Relaxed structures from a DFT study of gaseous BH2(OEt); name: ethoxyborane

They can include metastable forms and fragments. An ion may have rearranged or come apart. Learned potentials proposed many of the starting structures.

The neutral form of BH2(OEt) (1 B, 2 C, 7 H and 1 O atoms, singlet), relaxed in ωB97X-D3(BJ):
11
pbc="F F F"
B -0.012 -1.472 -1.3
H 0.621 -1.963 -2.19
H -0.808 -2.095 -0.646
C 0.494 0.901 1.097
C -0.486 0.517 0.006
O 0.198 -0.169 -1.046
H -0.016 1.474 1.876
H 1.301 1.512 0.688
H 0.931 0.009 1.553
H -1.284 -0.121 0.399
H -0.94 1.407 -0.437

The cation of BH2(OEt) (1 B, 2 C, 7 H and 1 O atoms, charge +1, doublet), relaxed in ωB97X-D3(BJ):
11
pbc="F F F"
B 0.009 -1.525 -1.311
H 0.651 -1.413 -2.346
H -0.174 -2.663 -0.905
C 0.555 0.841 1.053
C -0.65 0.645 0.178
O -0.489 -0.502 -0.711
H 0.363 1.711 1.685
H 1.449 1.044 0.461
H 0.722 -0.02 1.701
H -1.578 0.415 0.713
H -0.858 1.468 -0.516
